Relaxed structures from a DFT study of vanadium (V, which isn't a vacancy) on C's site in C (Fd-3m)

They can include metastable forms and reference structures, such as a clean host or a free molecule. Learned potentials proposed many of the starting structures, and made any amorphous part.

A periodic cell (C255V, charge +1), relaxed in DD-r2SCAN (17.3% exact exchange):
256
Lattice="-7.0916 7.0916 7.0916 7.0916 -7.0916 7.0916 7.0916 7.0916 -7.0916" pbc="T T T"
C 6.204 6.2 -6.198
C 7.093 5.316 -5.314
C 5.318 7.091 -5.317
C 6.207 4.432 -4.429
C 4.433 6.206 -4.431
C 7.093 3.546 -3.544
C 3.568 3.566 -3.545
C 5.325 5.324 -3.545
C 2.702 2.698 -2.657
C 6.209 2.66 -2.658
C 9.749 2.66 -2.661
C 4.444 4.443 -2.66
C 7.978 4.433 -2.659
C 6.207 6.208 -2.661
C 4.431 7.979 -2.663
C 3.567 1.782 -1.764
C 7.093 1.774 -1.771
C 10.635 1.773 -1.772
C 5.326 3.55 -1.772
C 8.864 3.547 -1.771
C 1.788 3.561 -1.771
C 3.549 5.324 -1.776
C 7.093 5.32 -1.773
C 5.317 7.093 -1.778
C 3.541 8.865 -1.78
C 1.773 10.63 -1.771
C 6.209 0.888 -0.885
C 9.749 0.884 -0.886
C 0.908 2.683 -0.863
C 4.444 2.664 -0.881
C 7.978 2.66 -0.885
C 2.666 4.441 -0.883
C 6.207 4.433 -0.888
C 4.429 6.207 -0.894
C 2.648 7.978 -0.899
C 0.884 9.743 -0.883
C 2.702 0.889 -0.847
C 0.007 -0.007 0.011
C 3.568 0.001 0.02
C 7.093 0.002 0
C 10.628 -0.003 0.009
C 1.788 1.775 0.016
C 5.326 1.773 0.004
C 8.864 1.775 0.001
C 3.55 3.548 0.002
C 7.091 3.548 0.002
C 0.003 3.554 0.009
C 1.771 5.321 0
C 5.316 5.318 -0.007
C 3.525 7.092 -0.023
C 1.767 8.861 -0.004
C -0.001 10.615 0.02
C 4.393 7.98 0.843
C 2.663 -0.886 0.892
C 6.207 -0.884 0.886
C 9.746 -0.887 0.891
C 0.891 0.887 0.894
C 4.444 0.886 0.898
C 7.978 0.887 0.887
C 11.523 0.884 0.888
C -0.885 2.66 0.888
C 2.666 2.662 0.895
C 6.207 2.658 0.888
C 9.749 2.662 0.888
C 0.887 4.437 0.891
C 4.433 4.432 0.886
C 7.972 4.436 0.89
C -0.888 6.204 0.887
C 2.653 6.206 0.882
C 6.197 6.205 0.872
C 0.883 7.975 0.886
C -0.887 9.738 0.898
C 2.65 9.754 0.88
C 0.885 11.519 0.892
C 5.273 7.094 1.708
C 3.545 -1.771 1.774
C 7.093 -1.769 1.771
C 10.637 -1.772 1.775
C 1.775 -0.002 1.777
C 5.325 0 1.778
C 8.863 0.001 1.774
C 0 1.773 1.775
C 3.549 1.77 1.778
C 7.093 1.772 1.774
C 10.636 1.775 1.773
C 1.771 3.546 1.775
C 5.316 3.539 1.772
C 8.86 3.551 1.777
C -0.002 5.32 1.774
C 3.54 5.315 1.769
C 7.079 5.329 1.783
C -1.773 7.09 1.774
C 1.768 7.09 1.771
C -0.001 8.858 1.778
C 3.53 8.867 1.758
C -1.77 10.634 1.778
C 1.77 10.637 1.774
C 2.654 -2.655 2.659
C 6.204 -2.652 2.654
C 9.755 -2.654 2.66
C 0.886 -0.886 2.662
C 4.433 -0.886 2.661
C 7.978 -0.885 2.66
C -0.887 0.887 2.66
C 2.659 0.884 2.662
C 6.207 0.885 2.662
C 9.75 0.887 2.659
C 0.885 2.658 2.66
C 4.429 2.652 2.662
C 7.977 2.658 2.66
C -0.888 4.433 2.659
C 2.653 4.428 2.66
C 6.197 4.417 2.659
C -2.658 6.206 2.66
C 0.884 6.205 2.66
C 4.42 6.201 2.656
C -0.885 7.976 2.662
C 2.652 7.979 2.654
C 0.885 9.75 2.661
C -2.652 9.754 2.662
C 3.537 -3.537 3.543
C 7.098 -3.535 3.539
C 1.771 -1.772 3.547
C 5.318 -1.771 3.546
C 8.867 -1.769 3.544
C -0.001 0 3.546
C 3.545 -0.002 3.548
C 7.091 0 3.546
C 10.637 0.002 3.544
C -1.775 1.774 3.544
C 1.767 1.766 3.546
C 5.317 1.767 3.548
C 8.863 1.772 3.545
C -0.002 3.546 3.544
C 3.525 3.523 3.547
C 7.089 3.538 3.548
C -1.773 5.32 3.545
C 1.768 5.316 3.544
C 5.273 5.254 3.548
C -3.539 7.094 3.548
C -0.001 7.092 3.546
C 3.535 7.084 3.539
C -1.768 8.865 3.548
C 1.77 8.864 3.546
C 6.216 -4.415 4.421
C 4.431 -2.658 4.43
C 7.983 -2.652 4.433
C 2.658 -0.887 4.433
C 6.204 -0.886 4.433
C 9.751 -0.884 4.43
C 0.883 0.884 4.431
C 4.431 0.882 4.434
C 7.975 0.885 4.43
C 2.648 2.647 4.432
C -0.888 2.66 4.428
C 6.202 2.65 4.435
C 9.75 2.658 4.43
C -2.658 4.433 4.43
C 0.883 4.432 4.43
C 4.393 4.389 4.435
C 7.978 4.417 4.44
C -4.418 6.205 4.44
C -0.885 6.208 4.43
C 2.652 6.2 4.433
C -2.651 7.981 4.435
C 0.886 7.978 4.433
C 4.415 7.967 4.421
C 6.08 5.964 4.557
C 7.124 -5.288 5.35
C 5.318 -3.544 5.319
C 3.544 -1.773 5.321
C 7.091 -1.771 5.319
C 1.771 -0.001 5.318
C 5.317 -0.002 5.32
C 8.859 0 5.313
C -0.002 1.774 5.314
C 3.541 1.765 5.32
C 7.089 1.767 5.32
C -1.774 3.55 5.311
C 1.767 3.542 5.316
C 5.309 3.524 5.328
C -3.539 5.318 5.321
C -0.001 5.324 5.313
C 3.53 5.303 5.321
C -1.768 7.093 5.32
C 1.77 7.091 5.319
C 5.287 7.058 5.35
C 7.089 5.254 5.364
C -5.254 7.094 5.364
C 6.216 -6.216 6.222
C 4.434 -4.434 6.203
C 2.658 -2.658 6.208
C 6.207 -2.658 6.206
C 0.885 -0.886 6.204
C 4.431 -0.887 6.207
C 7.976 -0.886 6.204
C -0.89 0.889 6.196
C 2.658 0.884 6.204
C 6.203 0.882 6.206
C 4.427 2.647 6.211
C -2.665 2.664 6.193
C 0.884 2.662 6.198
C -4.432 4.432 6.204
C -0.887 4.443 6.193
C 2.65 4.425 6.208
C 6.202 4.389 6.244
C -6.202 6.201 6.217
C -2.652 6.207 6.208
C 0.885 6.206 6.204
C 4.408 6.183 6.229
C 5.318 -5.319 7.093
C 3.544 -3.545 7.093
C 1.769 -1.769 7.097
C 5.316 -1.773 7.093
C -0.003 0.002 7.084
C 3.543 0 7.094
C 7.089 -0.002 7.092
C -1.782 1.782 7.07
C 1.773 1.775 7.085
C 5.318 1.765 7.096
C -3.549 3.548 7.087
C 3.543 3.541 7.094
C -0.001 3.566 7.069
C -5.315 5.315 7.098
C -1.77 5.324 7.088
C 1.77 5.32 7.092
C 5.316 5.303 7.108
C -0.889 2.698 7.935
C 4.429 -2.658 7.979
C 2.655 -0.881 7.982
C 0.886 0.894 7.963
C 4.433 0.884 7.979
C 2.659 2.658 7.978
C -2.663 4.441 7.972
C 0.885 4.438 7.974
C 4.429 4.425 7.987
C -0.003 1.818 8.8
C -1.776 3.561 8.849
C 5.316 -3.545 8.865
C 3.54 -1.769 8.868
C 1.762 0.012 8.875
C 3.553 1.775 8.864
C 1.776 3.552 8.861
C -1.012 1.011 9.51
C -2.684 2.683 9.729
C 0.89 2.671 9.747
C 4.431 -4.431 9.75
C 2.655 -2.656 9.757
C 0.883 -0.883 9.754
C 2.674 0.894 9.751
C 3.543 -3.544 10.637
C 1.762 -1.763 10.65
C -1.805 1.804 10.604
C 1.837 1.818 10.64
V -0.309 0.309 10.946
C 1.127 1.011 11.649

A periodic cell (C255V, net moment 1 μB), relaxed in DD-r2SCAN (17.3% exact exchange):
256
Lattice="-7.0916 7.0916 7.0916 7.0916 -7.0916 7.0916 7.0916 7.0916 -7.0916" pbc="T T T"
C 6.203 6.203 -6.201
C 7.09 5.318 -5.317
C 5.319 7.091 -5.317
C 6.205 4.433 -4.431
C 4.433 6.206 -4.431
C 7.091 3.546 -3.546
C 3.562 3.565 -3.543
C 5.323 5.323 -3.545
C 3.546 7.092 -3.546
C 3.562 10.619 -3.548
C 2.691 2.695 -2.658
C 6.206 2.659 -2.66
C 9.747 2.662 -2.662
C 4.442 4.442 -2.659
C 7.977 4.433 -2.661
C 2.66 6.208 -2.659
C 6.207 6.207 -2.66
C 4.433 7.977 -2.66
C 2.662 9.744 -2.661
C 3.557 1.781 -1.768
C 10.635 1.773 -1.774
C 5.322 3.549 -1.773
C 8.863 3.543 -1.777
C 1.78 3.563 -1.765
C 3.549 5.324 -1.772
C 7.092 5.318 -1.774
C 5.319 7.092 -1.774
C 3.544 8.863 -1.776
C 1.773 10.63 -1.772
C 2.685 0.888 -0.86
C 7.977 2.649 -0.896
C 0.887 2.695 -0.854
C 4.438 2.663 -0.883
C 2.663 4.441 -0.882
C 6.207 4.43 -0.89
C 0.886 6.208 -0.885
C 4.431 6.208 -0.888
C 2.652 7.977 -0.893
C 0.884 9.744 -0.883
C 2.657 11.525 -0.888
C 0.882 13.296 -0.879
C -0.001 0 0.004
C 3.558 0.003 0.013
C 7.091 0 -0.001
C 10.624 -0.003 0.013
C 1.777 1.781 0.012
C 5.321 1.771 0.002
C 8.864 1.768 -0.004
C 3.548 3.549 0.003
C 7.094 3.527 -0.017
C 0.002 3.565 0.017
C 1.773 5.324 0.004
C 5.32 5.319 -0.001
C 8.869 5.311 -0.012
C -0.001 7.092 0.001
C 3.533 7.094 -0.012
C 1.769 8.863 -0.001
C -0.003 10.619 0.017
C 1.771 12.41 0.002
C 2.659 -0.884 0.889
C 6.205 -0.884 0.886
C 9.744 -0.886 0.893
C 0.887 0.889 0.891
C 4.438 0.886 0.893
C 7.978 0.884 0.886
C 11.523 0.884 0.889
C -0.884 2.662 0.89
C 2.662 2.663 0.893
C 6.206 2.653 0.884
C 9.755 2.65 0.882
C 0.886 4.442 0.897
C 4.434 4.433 0.889
C 7.979 4.396 0.855
C -0.886 6.206 0.888
C 2.656 6.208 0.887
C 6.209 6.204 0.879
C 0.885 7.977 0.888
C 4.406 7.98 0.861
C -0.887 9.741 0.897
C 2.652 9.755 0.884
C 0.883 11.521 0.89
C 7.107 5.273 1.735
C 5.29 7.106 1.745
C 3.541 -1.768 1.773
C 7.09 -1.768 1.772
C 10.636 -1.771 1.776
C 1.772 0.001 1.775
C 5.321 0.001 1.776
C 8.861 -0.001 1.776
C 0 1.773 1.775
C 3.547 1.771 1.776
C 7.092 1.768 1.772
C 10.641 1.768 1.773
C -1.77 3.543 1.774
C 1.772 3.549 1.777
C 5.318 3.539 1.773
C 8.871 3.529 1.766
C 0 5.323 1.778
C 3.544 5.319 1.775
C -1.772 7.091 1.774
C 1.771 7.092 1.774
C -0.002 8.86 1.778
C 3.533 8.872 1.768
C -1.773 10.635 1.777
C 1.768 10.64 1.774
C 8.123 6.042 2.514
C 6.202 -2.651 2.657
C 9.754 -2.653 2.661
C 2.649 -2.649 2.66
C 0.884 -0.885 2.66
C 4.431 -0.884 2.66
C 7.977 -0.884 2.661
C -0.885 0.885 2.66
C 2.657 0.885 2.661
C 6.206 0.884 2.661
C 9.751 0.884 2.66
C -2.65 2.649 2.66
C 0.885 2.659 2.661
C 4.429 2.653 2.661
C 7.98 2.651 2.657
C -0.886 4.433 2.66
C 2.655 4.43 2.662
C 6.204 4.414 2.659
C 9.782 4.396 2.659
C -2.656 6.203 2.658
C 0.885 6.207 2.662
C 4.424 6.204 2.664
C -0.886 7.976 2.662
C 2.655 7.98 2.658
C -2.656 9.754 2.662
C 0.884 9.751 2.66
C 3.528 -3.527 3.543
C 7.091 -3.534 3.546
C 1.767 -1.768 3.545
C 5.317 -1.768 3.545
C 8.865 -1.768 3.547
C -0.001 0 3.546
C 3.544 0 3.546
C 7.091 0 3.546
C -1.769 1.768 3.545
C 1.767 1.768 3.547
C 5.317 1.768 3.547
C 8.865 1.768 3.545
C -0.001 3.546 3.546
C 3.528 3.527 3.549
C 7.091 3.534 3.546
C -1.772 5.318 3.545
C 1.771 5.318 3.547
C 8.902 5.273 3.53
C -3.542 7.092 3.546
C -0.001 7.092 3.546
C 3.541 7.092 3.546
C -1.772 8.865 3.547
C 1.771 8.865 3.545
C 5.28 5.273 3.562
C 6.204 -4.414 4.433
C 4.429 -2.653 4.431
C 7.98 -2.651 4.435
C 2.657 -0.885 4.431
C 6.206 -0.884 4.432
C 0.884 0.885 4.432
C 4.431 0.884 4.433
C 7.977 0.884 4.432
C 2.649 2.649 4.432
C -0.886 2.659 4.431
C 6.202 2.651 4.435
C -2.656 4.43 4.43
C 0.884 4.433 4.432
C 4.4 4.396 4.434
C 7.978 4.414 4.433
C -4.426 6.204 4.428
C -0.886 6.207 4.43
C 2.655 6.203 4.434
C -2.656 7.98 4.434
C 0.885 7.976 4.43
C 4.424 7.979 4.428
C 6.059 6.042 4.578
C 5.318 -3.539 5.319
C 3.547 -1.771 5.316
C 7.092 -1.768 5.32
C 1.772 -0.001 5.318
C 5.321 -0.001 5.316
C 8.861 0.001 5.316
C -0.001 1.773 5.317
C 3.541 1.768 5.319
C 7.09 1.768 5.32
C -1.773 3.549 5.315
C 1.768 3.543 5.318
C 5.311 3.528 5.326
C -3.545 5.319 5.318
C -0.002 5.323 5.314
C 3.533 5.311 5.324
C -5.291 7.106 5.347
C -1.772 7.092 5.318
C 1.771 7.091 5.318
C 5.29 7.078 5.347
C 0 8.86 5.314
C 7.107 -5.273 5.357
C 7.075 5.273 5.357
C 6.209 -6.204 6.213
C 4.434 -4.433 6.203
C 2.662 -2.663 6.199
C 6.206 -2.653 6.209
C 0.887 -0.889 6.202
C 4.438 -0.886 6.199
C -0.889 0.889 6.202
C 2.659 0.884 6.203
C 6.205 0.884 6.206
C -2.663 2.663 6.199
C 0.883 2.662 6.202
C 4.427 2.65 6.21
C -0.887 4.442 6.196
C 2.652 4.429 6.209
C 6.204 4.396 6.237
C -2.658 6.208 6.206
C 0.885 6.206 6.204
C 4.406 6.203 6.231
C -0.886 7.977 6.204
C 2.656 7.976 6.206
C 5.32 -5.319 7.094
C 3.548 -3.549 7.089
C 5.321 -1.771 7.091
C -0.001 0 7.088
C 3.558 -0.003 7.079
C -1.779 1.781 7.08
C 1.771 1.773 7.09
C 5.318 1.768 7.096
C -3.549 3.549 7.089
C 3.542 3.543 7.095
C -0.003 3.565 7.075
C -1.774 5.324 7.088
C 1.769 5.32 7.093
C 5.313 5.311 7.104
C -0.888 2.695 7.946
C 4.438 -2.663 7.975
C 2.685 -0.888 7.953
C 0.882 0.887 7.971
C 4.434 0.884 7.978
C 2.657 2.659 7.981
C -2.664 4.441 7.974
C 0.884 4.439 7.975
C 4.428 4.429 7.985
C 1.8 -0.014 8.837
C -0.017 1.819 8.827
C 3.557 -1.781 8.86
C 3.547 1.773 8.866
C -1.781 3.563 8.858
C 1.773 3.553 8.864
C -1.032 1.05 9.606
C 2.666 0.887 9.756
C -2.692 2.695 9.75
C 0.886 2.677 9.751
V -0.001 0 10.638
C -1.811 1.819 10.622
C 1.81 1.819 10.654
C 1.032 1.05 11.67

A periodic cell (C255V, charge -1, net moment 2 μB), relaxed in DD-r2SCAN (17.3% exact exchange):
256
Lattice="-7.0916 7.0916 7.0916 7.0916 -7.0916 7.0916 7.0916 7.0916 -7.0916" pbc="T T T"
C 6.202 6.203 -6.201
C 7.086 5.322 -5.318
C 5.317 7.092 -5.316
C 6.203 4.432 -4.431
C 4.432 6.205 -4.43
C 3.547 3.546 -3.544
C 7.089 3.546 -3.546
C 5.318 5.319 -3.545
C 3.55 7.096 -3.544
C 2.663 2.661 -2.657
C 4.433 4.432 -2.66
C 7.973 4.434 -2.661
C 2.668 6.215 -2.66
C 6.203 6.205 -2.66
C 4.433 7.98 -2.66
C 3.547 1.774 -1.772
C 7.089 1.772 -1.772
C 5.319 3.541 -1.777
C 8.862 3.544 -1.774
C 1.786 3.553 -1.765
C 3.549 5.322 -1.773
C 7.09 5.315 -1.777
C 1.775 7.096 -1.773
C 5.319 7.092 -1.774
C 3.545 8.866 -1.774
C 10.599 1.75 -1.735
C 2.662 0.889 -0.884
C 6.203 0.887 -0.886
C 9.716 0.887 -0.853
C 0.919 2.658 -0.853
C 4.433 2.659 -0.886
C 7.973 2.657 -0.884
C 2.666 4.436 -0.882
C 6.203 4.422 -0.896
C 0.889 6.213 -0.882
C 4.434 6.203 -0.89
C 2.656 7.981 -0.89
C -0.003 0.002 0.002
C 3.545 0.005 -0.003
C 7.086 0 0.004
C 10.629 -0.007 0.014
C 1.79 1.777 0.018
C 5.318 1.773 0
C 8.845 1.769 0.018
C 3.549 3.546 0.004
C 7.09 3.541 -0.003
C 0.006 3.553 0.014
C 1.775 5.322 0.004
C 5.322 5.301 -0.017
C -0.001 7.096 0.004
C 3.547 7.094 -0.001
C 1.754 8.869 -0.018
C 2.654 -0.879 0.883
C 6.202 -0.883 0.885
C 9.746 -0.89 0.895
C 0.887 0.889 0.891
C 4.432 0.888 0.887
C 7.967 0.887 0.897
C 11.521 0.884 0.891
C -0.886 2.661 0.891
C 2.668 2.659 0.897
C 6.203 2.658 0.887
C 9.748 2.657 0.891
C 0.889 4.436 0.895
C 4.434 4.429 0.885
C 7.981 4.425 0.883
C -0.888 6.215 0.897
C 2.661 6.208 0.89
C 6.203 6.172 0.854
C 0.882 7.981 0.885
C 4.434 7.98 0.88
C 2.625 9.75 0.854
C 0.878 11.528 0.883
C 5.341 7.055 1.736
C 3.508 8.887 1.736
C 3.537 -1.759 1.766
C 7.089 -1.771 1.775
C 10.636 -1.776 1.778
C 1.768 0.005 1.774
C 5.317 0.002 1.773
C 8.86 0 1.778
C -0.001 1.774 1.775
C 3.55 1.774 1.778
C 7.086 1.772 1.778
C 10.636 1.772 1.775
C -1.773 3.546 1.775
C 1.775 3.546 1.778
C 5.319 3.544 1.773
C 8.867 3.541 1.774
C -0.001 5.322 1.778
C 3.547 5.317 1.775
C 7.098 5.305 1.766
C -1.773 7.096 1.778
C 1.77 7.094 1.775
C -0.003 8.866 1.773
C -1.775 10.632 1.778
C 1.758 10.645 1.766
C 6.202 -2.653 2.662
C 9.753 -2.658 2.662
C 2.625 -2.626 2.661
C 0.875 -0.876 2.66
C 4.429 -0.882 2.658
C 7.979 -0.883 2.662
C -0.89 0.888 2.661
C 2.659 0.888 2.66
C 6.202 0.887 2.662
C 9.75 0.887 2.661
C -2.659 2.657 2.661
C 0.885 2.659 2.661
C 4.433 2.658 2.662
C 7.977 2.658 2.66
C -0.888 4.432 2.661
C 2.656 4.429 2.662
C 6.206 4.428 2.658
C -2.659 6.205 2.66
C 0.882 6.203 2.662
C 4.434 6.199 2.662
C -0.889 7.98 2.662
C 2.652 7.98 2.662
C -2.659 9.749 2.662
C 0.881 9.753 2.658
C 3.508 -3.509 3.523
C 1.754 -1.755 3.542
C 5.318 -1.769 3.546
C -0.006 0.005 3.545
C 3.545 0.002 3.545
C 7.091 0.002 3.547
C -1.774 1.773 3.546
C 1.772 1.773 3.546
C 5.318 1.773 3.546
C 8.863 1.773 3.546
C -3.542 3.541 3.545
C -0.006 3.541 3.548
C 3.545 3.544 3.547
C 7.091 3.544 3.545
C -1.774 5.319 3.546
C 5.318 5.315 3.546
C -3.545 7.092 3.545
C -0.003 7.092 3.547
C -1.774 8.864 3.546
C 1.768 8.864 3.546
V 5.317 8.864 3.547
C 7.127 -3.509 3.569
C 8.881 -1.755 3.55
C 1.754 5.301 3.55
C 3.508 7.055 3.569
C 4.434 -2.653 4.43
C 8.01 -2.626 4.432
C 2.656 -0.883 4.43
C 6.206 -0.882 4.435
C 0.885 0.887 4.431
C 4.433 0.887 4.431
C 7.977 0.888 4.432
C -0.89 2.657 4.432
C 2.659 2.658 4.432
C 6.202 2.658 4.431
C 9.75 2.659 4.431
C -2.66 4.432 4.431
C 0.875 4.422 4.432
C 4.429 4.428 4.435
C 7.979 4.429 4.43
C -4.43 6.203 4.43
C -0.889 6.205 4.432
C 2.625 6.172 4.432
C 6.202 6.199 4.43
C -2.659 7.98 4.431
C 0.881 7.976 4.435
C -0.889 9.749 4.431
C 2.652 9.748 4.43
C 6.363 -4.274 4.591
C 4.272 7.819 4.591
C 3.547 -1.772 5.317
C 7.098 -1.759 5.326
C 1.775 0 5.315
C 5.319 0.002 5.319
C -0.001 1.772 5.317
C 3.55 1.772 5.314
C 7.086 1.774 5.314
C -1.775 3.546 5.317
C 1.768 3.541 5.319
C 5.317 3.544 5.319
C 8.86 3.546 5.315
C -3.547 5.322 5.315
C -0.006 5.315 5.319
C 3.537 5.305 5.326
C 7.089 5.317 5.317
C -5.318 7.094 5.317
C -1.775 7.096 5.314
C 1.758 7.084 5.326
C 7.127 -5.296 5.356
C 5.341 -3.509 5.356
C 5.295 7.055 5.356
C 6.202 -6.203 6.212
C 4.434 -4.435 6.212
C 2.661 -2.662 6.203
C 6.203 -2.626 6.239
C 0.889 -0.89 6.198
C 4.434 -0.883 6.208
C -0.886 0.884 6.201
C 2.668 0.887 6.195
C 6.203 0.888 6.205
C -2.662 2.661 6.201
C 0.887 2.657 6.202
C 4.432 2.658 6.205
C 7.967 2.659 6.195
C -4.437 4.436 6.198
C -0.89 4.434 6.202
C 2.654 4.425 6.209
C 6.202 4.429 6.208
C -2.66 6.215 6.195
C 0.878 6.201 6.209
C 4.432 6.172 6.239
C 5.318 -5.319 7.096
C 3.547 -3.548 7.094
C 1.775 -1.777 7.088
C 5.322 -1.755 7.11
C 0.006 -0.007 7.078
C 3.549 0 7.089
C -1.774 1.773 7.088
C 1.79 1.769 7.074
C 5.318 1.773 7.092
C -0.003 3.544 7.091
C 3.545 3.541 7.095
C 7.086 3.546 7.089
C -3.554 3.553 7.078
C -5.324 5.322 7.088
C -1.778 5.337 7.074
C 1.768 5.315 7.096
C 5.313 5.301 7.11
C 0.919 0.887 7.945
C -2.66 4.466 7.945
C 4.434 -2.658 7.982
C 2.666 -0.89 7.975
C 4.433 0.887 7.979
C -0.89 2.657 7.972
C 2.662 2.657 7.977
C 6.203 2.659 7.979
C 0.883 4.429 7.981
C 4.432 4.422 7.989
C 0.036 1.75 8.828
C -1.797 3.583 8.828
C 3.549 -1.776 8.865
C 1.786 -0.007 8.858
C 3.547 1.772 8.865
C 1.773 3.544 8.867
C -0.729 0.728 9.593
C -2.819 2.818 9.593
C 2.663 0.884 9.749
C 2.668 -2.67 9.752
C 0.919 -0.92 9.752
C 0.892 2.657 9.754
C 1.79 -1.791 10.634
C 0.036 -0.037 10.615
C 1.776 1.773 10.638
C 0.892 0.889 11.522
C 0.883 -0.884 13.295
